Relaxed surfaces of Ag2CdGeTe2Se2 (C2)

Miller indices refer to the conventional cell with roughly a = 13.9 Å, b = 6.2 Å, c = 6.2 Å, beta = 115.5°. A slab's termination, or an adsorbate's site, needn't be the most stable one. Unless it was free, the lattice is the bulk crystal's, which may come from another functional.

A (100) slab (6 Ag, 3 Cd, 3 Ge, 6 Se and 6 Te atoms), relaxed in r2SCAN+rVV10 with the first 14 atoms held:
24
Lattice="6.1002 0 0 0 6.0613 0 0 0 32.711" pbc="T T F"
Ag 5.972 0.293 11.669
Ag 2.922 2.887 11.715
Te 1.692 4.867 13.163
Se 4.512 1.6 13.374
Ge 3.238 0.149 14.779
Cd 0.087 3.18 14.779
Se 4.512 4.76 16.184
Te 1.692 1.492 16.395
Ag 2.922 3.472 17.843
Ag 5.972 0.005 17.889
Te 4.743 1.986 19.337
Se 1.462 4.779 19.548
Cd 3.138 0.298 20.953
Ge 0.188 3.329 20.953
Se 1.277 4.285 7.147
Ge 6.028 2.822 8.384
Cd 2.469 5.495 9.046
Se 1.414 1.629 10.034
Te 4.727 4.372 10.226
Se 1.431 1.831 22.37
Te 4.799 4.804 22.669
Ag 2.582 3.512 23.851
Ag 0.823 5.766 24.025
Te 3.161 5.687 25.302

A (310) slab (8 Ag, 4 Cd, 4 Ge, 8 Se and 8 Te atoms), relaxed in r2SCAN+rVV10 with the first 12 atoms held:
32
Lattice="6.0613 0 0 -2.8816 11.0385 0 0 0 27.4508" pbc="T T F"
Te 1.688 3.027 11.539
Ag 3.174 0.682 11.759
Te -1.688 9.892 12.272
Cd 0 7.658 12.714
Se 4.481 5.483 12.941
Ag -0.293 3.237 13.427
Se 4.462 1.072 14.024
Ge 3.031 10.269 14.476
Te 1.688 8.084 14.951
Ag 3.174 5.739 15.171
Te 1.194 3.91 15.684
Cd 2.882 1.676 16.126
Se 1.684 2.066 7.407
Te -1.112 9.042 7.6
Ge 2.656 0.246 8.299
Te 4.221 4.823 8.765
Ag -0.267 6.997 9.16
Cd -0.091 2.71 9.338
Se 4.597 0.313 9.59
Ag 3.305 9.121 9.77
Se 1.754 7.188 10.712
Ge 3.039 5.191 11.042
Se -1.487 10.447 16.299
Ag 0.267 8.468 17.294
Se -1.497 6.288 17.352
Ge -0.255 4.286 17.846
Ag 2.814 10.087 18.067
Te 4.728 1.917 18.31
Cd 2.422 6.818 18.86
Ag 2.666 3.126 19.323
Se 0.926 4.787 19.846
Te 1.155 9.058 19.815

A (101) slab (10 Ag, 5 Cd, 5 Ge, 10 Se and 10 Te atoms), relaxed in r2SCAN+rVV10:
40
Lattice="6.1002 0 0 0 17.0968 0 0 0 23.4387" pbc="T T F"
Te 1.636 12.56 6.636
Se 1.31 4.249 7.058
Te 1.787 17.034 7.309
Se 1.674 8.034 7.456
Ag 0.685 10.397 7.904
Cd 0.364 14.617 7.889
Ag 0.34 2.089 8.129
Ge 0.559 6.129 8.121
Ag 2.411 12.604 9.225
Ag 2.553 3.932 9.329
Se 4.252 14.785 9.375
Ge 3.167 16.921 9.469
Se 4.345 1.915 9.607
Te 4.653 10.752 9.582
Te 4.635 5.939 9.65
Cd 3.121 8.43 9.715
Ag 5.915 14.519 11.334
Te 1.566 16.695 11.553
Cd 6.021 1.932 11.719
Ge 0.017 10.48 11.719
Se 1.395 12.447 11.662
Se 1.395 8.514 11.776
Te 1.566 4.266 11.886
Ag 5.915 6.442 12.105
Cd 3.121 12.53 13.724
Se 4.345 1.949 13.832
Te 4.635 15.021 13.788
Te 4.653 10.209 13.857
Ge 3.167 4.039 13.969
Se 4.252 6.175 14.064
Ag 2.553 17.029 14.109
Ag 2.411 8.357 14.213
Ag 0.34 1.774 15.309
Ge 0.559 14.832 15.318
Cd 0.364 6.343 15.549
Ag 0.685 10.564 15.534
Se 1.674 12.926 15.983
Te 1.787 3.927 16.13
Se 1.31 16.712 16.38
Te 1.636 8.4 16.803
